Relaxed surfaces of IPbSeSbTe (R-3m)

Miller indices refer to the conventional cell with roughly a = 4.3 Å, c = 63.1 Å. A slab's termination, or an adsorbate's site, needn't be the most stable one. Unless it was free, the lattice is the bulk crystal's, which may come from another functional.

A (0001) slab (2 I, 2 Pb, 2 Sb, 2 Se and 2 Te atoms), relaxed in r2SCAN+rVV10:
10
Lattice="4.3 0 0 -2.15 3.7239 0 0 0 31.9799" pbc="T T F"
I 0 0 7.208
Pb 0 2.483 9.247
Se 2.15 1.241 11.013
Sb 0 0 12.783
Te 0 2.483 14.454
Te 2.15 1.241 17.526
Sb 0 0 19.197
Se 0 2.483 20.967
Pb 2.15 1.241 22.733
I 0 0 24.772

A (0001) slab (2 I, 2 Pb, 2 Sb, 2 Se and 2 Te atoms), relaxed in r2SCAN+rVV10:
10
Lattice="4.3 0 0 -2.15 3.7239 0 0 0 32.2666" pbc="T T F"
Te 0 0 7.217
Sb 0 2.483 8.879
Se 2.15 1.241 10.658
Pb 0 0 12.418
I 0 2.483 14.459
I 2.15 1.241 17.808
Pb 0 0 19.848
Se 0 2.483 21.608
Sb 2.15 1.241 23.388
Te 0 0 25.05
